Relaxed structures: Pmmn Cu3Al(100) on Fm-3m Cu(111)

1 cell of Cu3Al(100) on 4 of Cu(111), with [001] along [1-21]; the film is strained by −0.9% and −2.8% in the plane and +1.1% along its normal. The learned potential PET-MAD placed the film on the substrate, for up to three pairs of terminations. DFT then relaxed up to 6 Å on each side of the interface, with the rest of the substrate held and the rest of the film rigid, and the same atoms of each slab alone.

The interface (6 Al and 42 Cu atoms), relaxed in r2SCAN+rVV10:
48
Lattice="0 4.3716 0 -5.0479 0 0 0 0 35.84" pbc="T T F"
Cu -3.785 0.724 6.511
Cu -1.261 0.724 6.511
Cu -5.047 2.909 6.511
Cu -2.523 2.909 6.511
Cu -2.524 1.452 8.539
Cu 0 1.452 8.539
Cu -3.786 3.638 8.539
Cu -1.262 3.638 8.539
Cu -5.043 0.002 10.571
Cu -2.519 0.002 10.571
Cu -3.781 2.188 10.571
Cu -1.257 2.188 10.571
Cu -3.782 0.729 12.623
Cu -1.258 0.73 12.621
Cu -5.044 2.916 12.62
Cu -2.52 2.916 12.62
Cu -5.045 1.454 14.672
Cu -2.521 1.454 14.672
Cu -3.782 3.637 14.673
Cu -1.258 3.64 14.672
Cu -3.784 2.183 16.725
Cu -1.26 2.188 16.721
Cu -5.043 4.37 16.722
Cu -2.523 4.37 16.722
Cu -3.782 0.732 18.805
Al -1.258 0.74 18.825
Cu -5.037 2.925 18.799
Cu -2.528 2.925 18.799
Cu -5.046 0.007 20.914
Cu -2.517 0.007 20.913
Al -3.781 2.196 20.925
Cu -1.258 2.209 20.913
Cu -3.782 0.734 23.024
Al -1.258 0.744 23.021
Cu -5.041 2.932 23.021
Cu -2.524 2.932 23.021
Cu -5.045 0.017 25.127
Cu -2.518 0.014 25.129
Al -3.782 2.21 25.127
Cu -1.258 2.206 25.13
Cu -3.786 0.75 27.218
Al -1.263 0.737 27.226
Cu -5.037 2.929 27.219
Cu -2.531 2.931 27.221
Cu -5.04 0.024 29.323
Cu -2.513 0.024 29.324
Cu -1.254 2.21 29.319
Al -3.778 2.206 29.419

The strained slab of Pmmn Cu3Al(100) alone (6 Al and 18 Cu atoms), relaxed in r2SCAN+rVV10:
24
Lattice="0 4.3716 0 -5.0479 0 0 0 0 24" pbc="T T F"
Al -1.258 0.744 6.608
Cu -3.782 0.736 6.739
Cu -5.045 2.918 6.737
Cu -2.519 2.918 6.737
Al -3.781 2.181 8.845
Cu -2.506 4.361 8.827
Cu -0.009 4.361 8.827
Cu -1.257 2.172 8.858
Cu -3.781 0.709 10.932
Cu -5.038 2.909 10.943
Cu -2.523 2.909 10.943
Al -1.257 0.718 10.96
Al -3.781 2.193 13.049
Cu -5.044 4.371 13.049
Cu -1.257 2.189 13.052
Cu -2.517 4.369 13.05
Cu -3.785 0.732 15.139
Al -1.262 0.72 15.147
Cu -5.036 2.912 15.14
Cu -2.53 2.914 15.142
Cu -5.039 0.007 17.245
Cu -2.512 0.007 17.245
Cu -1.253 2.193 17.24
Al -3.777 2.189 17.34
